Relaxed crystal structures

K2NiBrCl4 (P4/mmm), relaxed in r2SCAN+U+rVV10:
{"group": "P4/mmm", "cell": {"a": 6.674, "c": 5.035}, "sites": [["K", "2e", 0, 0.5, 0.5], ["Ni", "1a", 0, 0, 0], ["Br", "1b", 0, 0, 0.5], ["Cl", "4j", 0.2386, 0.2386, 0]]}

K2NiBrCl4 (P4/mmm), relaxed in r2SCAN+U+rVV10:
{"group": "P4/mmm", "cell": {"a": 6.699, "c": 4.951}, "sites": [["K", "2e", 0, 0.5, 0.5], ["Ni", "1a", 0, 0, 0], ["Br", "1b", 0, 0, 0.5], ["Cl", "4j", 0.2426, 0.2426, 0]]}

CsNiMoCl6 (P-6m2), relaxed in r2SCAN+U+rVV10:
{"group": "P-6m2", "cell": {"a": 7.13, "c": 12.142}, "sites": [["Cs", "2i", "2/3", "1/3", 0.2762], ["Mo", "2g", 0, 0, 0.1267], ["Ni", "2g", 0, 0, 0.3832], ["Cl", "3j", 0.8405, 0.1595, 0], ["Cl", "6n", 0.1541, 0.8459, 0.2526], ["Cl", "3k", 0.8466, 0.1534, 0.5]]}

CsNiWCl6 (P-6m2), relaxed in r2SCAN+U+rVV10:
{"group": "P-6m2", "cell": {"a": 7.137, "c": 12.073}, "sites": [["Cs", "2i", "2/3", "1/3", 0.276], ["W", "2g", 0, 0, 0.123], ["Ni", "2g", 0, 0, 0.3816], ["Cl", "3j", 0.8385, 0.1615, 0], ["Cl", "6n", 0.1536, 0.8464, 0.2502], ["Cl", "3k", 0.847, 0.153, 0.5]]}

CsNiWCl6 (Pmma), relaxed in r2SCAN+U+rVV10:
{"group": "Pmma", "cell": {"a": 6.024, "b": 6.981, "c": 12.384}, "sites": [["Cs", "2f", 0.25, 0.5, 0.1497], ["Ni", "2a", 0, 0, 0], ["W", "2d", 0, 0.5, 0.5], ["Cl", "2e", 0.25, 0, 0.1511], ["Cl", "4k", 0.25, 0.2341, 0.9194], ["Cl", "2f", 0.25, 0.5, 0.6574], ["Cl", "4k", 0.25, 0.2591, 0.4203]]}

CsNiWCl6 (P3m1), relaxed in r2SCAN+U+rVV10:
{"group": "P3m1", "cell": {"a": 7.1, "c": 6.115}, "sites": [["Cs", "1c", "2/3", "1/3", 0.23], ["Ni", "1a", 0, 0, -0.0255], ["W", "1a", 0, 0, 0.4776], ["Cl", "3d", 0.1546, 0.8454, 0.2199], ["Cl", "3d", 0.8445, 0.1555, 0.7312]]}

CsNiWCl6 (P312), relaxed in r2SCAN+U+rVV10:
{"group": "P312", "cell": {"a": 6.278, "c": 7.875}, "sites": [["Cs", "1a", 0, 0, 0], ["W", "1d", "1/3", "2/3", 0.5], ["Ni", "1f", "2/3", "1/3", 0.5], ["Cl", "6l", 0.3631, 0.0062, 0.3246]]}
